Relaxed structures from a DFT study of these cases:
- the etch step (*Ge)(*Si)(*SiH)SiH + H(g) → (*Si)(*SiH)SiH2 + *Ge• (H• breaking the Si-Ge back bond, from the Si side; Ge in place of one of the site's Si neighbours) on Si(100)-(2×1), with one H on each dimer atom
- the etch step H(g) → H (on the site's own Si), with the surface's Ge-Si (the named bond) parted (the first reaction of H• near the Si-Ge back bond of (*Ge)(*Si)(*SiH)SiH; Ge in place of one of the site's Si neighbours) on Si(100)-(2×1), with one H on each dimer atom

They can include metastable forms and reference structures, such as a clean host or a free molecule. Learned potentials proposed many of the starting structures, and made any amorphous part.

A slab (GeH25Si55, net moment 1 μB), relaxed in r2SCAN+rVV10 with the first 32 atoms held:
81
Lattice="10.8715 0 0 0 10.8715 0 0 0 22.5" pbc="T T F"
H 0.806 0.806 6.005
H 6.239 0.804 6
H 1.912 1.912 6.005
H 7.35 1.914 6
H 3.524 3.524 6.005
H 8.957 3.522 6
H 4.63 4.63 6.005
H 10.068 4.632 6
H 0.804 6.239 6
H 6.242 6.242 6.005
H 7.348 7.348 6.005
H 1.914 7.35 6
H 3.522 8.957 6
H 8.959 8.959 6.005
H 4.632 10.068 6
H 10.066 10.066 6.005
Si 0 0 6.928
Si 5.436 0 6.928
Si 2.718 2.718 6.928
Si 8.154 2.718 6.928
Si 0 5.436 6.928
Si 5.436 5.436 6.928
Si 2.718 8.154 6.928
Si 8.154 8.154 6.928
Si 4.077 1.359 8.287
Si 9.513 1.359 8.287
Si 1.359 4.077 8.287
Si 6.795 4.077 8.287
Si 4.077 6.795 8.287
Si 9.513 6.795 8.287
Si 1.359 9.513 8.287
Si 6.795 9.513 8.287
Si 8.13 0.026 9.642
Si 5.463 2.697 9.64
Si 10.857 2.738 9.642
Si 8.159 5.422 9.637
Si 2.695 5.46 9.644
Si 0.027 8.135 9.638
Si 5.411 8.174 9.651
Si 2.748 10.835 9.653
Si 1.373 1.361 10.921
Si 4.092 4.087 10.912
Si 6.781 6.792 10.937
Si 9.522 9.521 10.91
Si 9.495 4.075 11.05
Si 6.793 1.362 11.083
Si 1.359 6.802 11.079
Si 4.074 9.489 11.112
Si 2.753 2.726 12.226
Si 8.151 8.173 12.219
Si 0.016 10.87 12.234
Si 5.431 5.421 12.27
Si 10.812 5.475 12.429
Si 5.429 0.011 12.487
Si 8.173 2.716 12.473
Si 2.714 8.115 12.533
Ge 1.338 3.983 13.647
Si 9.597 1.277 13.72
Si 4.005 1.453 13.739
Si 6.758 4.144 13.728
Si 9.425 6.898 13.714
Si 6.885 9.463 13.706
Si 1.289 9.59 13.738
Si 4.161 6.675 13.801
Si 7.655 5.961 14.941
Si 5.971 7.686 14.92
Si 10.362 8.671 14.948
Si 8.662 10.372 14.943
Si 2.216 0.512 14.955
Si 0.496 2.189 14.969
Si 5.066 3.129 15.007
Si 3.799 5.078 15.543
H 2.449 4.883 16.137
H 2.603 0.135 16.346
H 5.604 2.579 16.288
H 8.042 5.595 16.336
H 5.606 8.074 16.313
H 10.734 8.276 16.339
H 8.276 10.757 16.332
H 0.111 2.589 16.354
H 4.621 5.642 16.664

A slab (GeH25Si55, net moment 1 μB), relaxed in r2SCAN+rVV10 with the first 32 atoms held:
81
Lattice="10.8715 0 0 0 10.8715 0 0 0 25" pbc="T T F"
H 0.806 0.806 6.005
H 6.239 0.804 6
H 1.912 1.912 6.005
H 7.35 1.914 6
H 3.524 3.524 6.005
H 8.957 3.522 6
H 4.63 4.63 6.005
H 10.068 4.632 6
H 0.804 6.239 6
H 6.242 6.242 6.005
H 7.348 7.348 6.005
H 1.914 7.35 6
H 3.522 8.957 6
H 8.959 8.959 6.005
H 4.632 10.068 6
H 10.066 10.066 6.005
Si 0 0 6.928
Si 5.436 0 6.928
Si 2.718 2.718 6.928
Si 8.154 2.718 6.928
Si 0 5.436 6.928
Si 5.436 5.436 6.928
Si 2.718 8.154 6.928
Si 8.154 8.154 6.928
Si 4.077 1.359 8.287
Si 9.513 1.359 8.287
Si 1.359 4.077 8.287
Si 6.795 4.077 8.287
Si 4.077 6.795 8.287
Si 9.513 6.795 8.287
Si 1.359 9.513 8.287
Si 6.795 9.513 8.287
Si 8.13 0.026 9.643
Si 5.462 2.697 9.64
Si 10.857 2.738 9.642
Si 8.157 5.421 9.636
Si 2.695 5.46 9.644
Si 0.027 8.135 9.638
Si 5.41 8.174 9.651
Si 2.747 10.835 9.652
Si 1.375 1.362 10.922
Si 4.091 4.088 10.913
Si 6.781 6.791 10.937
Si 9.522 9.521 10.91
Si 9.496 4.077 11.05
Si 6.793 1.362 11.083
Si 1.359 6.801 11.08
Si 4.073 9.489 11.112
Si 0.017 0 12.235
Si 2.751 2.728 12.228
Si 8.152 8.173 12.218
Si 5.431 5.421 12.271
Si 10.813 5.472 12.428
Si 5.428 0.011 12.487
Si 8.174 2.716 12.472
Si 2.714 8.114 12.535
Si 9.597 1.277 13.72
Si 4.005 1.455 13.739
Ge 1.342 3.988 13.652
Si 6.76 4.144 13.727
Si 9.427 6.897 13.712
Si 6.884 9.463 13.705
Si 1.289 9.591 13.739
Si 4.161 6.674 13.804
Si 7.657 5.961 14.94
Si 5.972 7.685 14.92
Si 10.361 8.672 14.947
Si 8.66 10.373 14.941
Si 2.216 0.514 14.956
Si 0.496 2.191 14.968
Si 5.071 3.128 15.008
Si 3.805 5.076 15.548
H 2.454 4.873 16.138
H 2.602 0.136 16.347
H 5.613 2.574 16.286
H 8.045 5.594 16.334
H 5.611 8.075 16.314
H 10.729 8.279 16.34
H 8.273 10.757 16.331
H 0.111 2.589 16.354
H 4.621 5.642 16.673
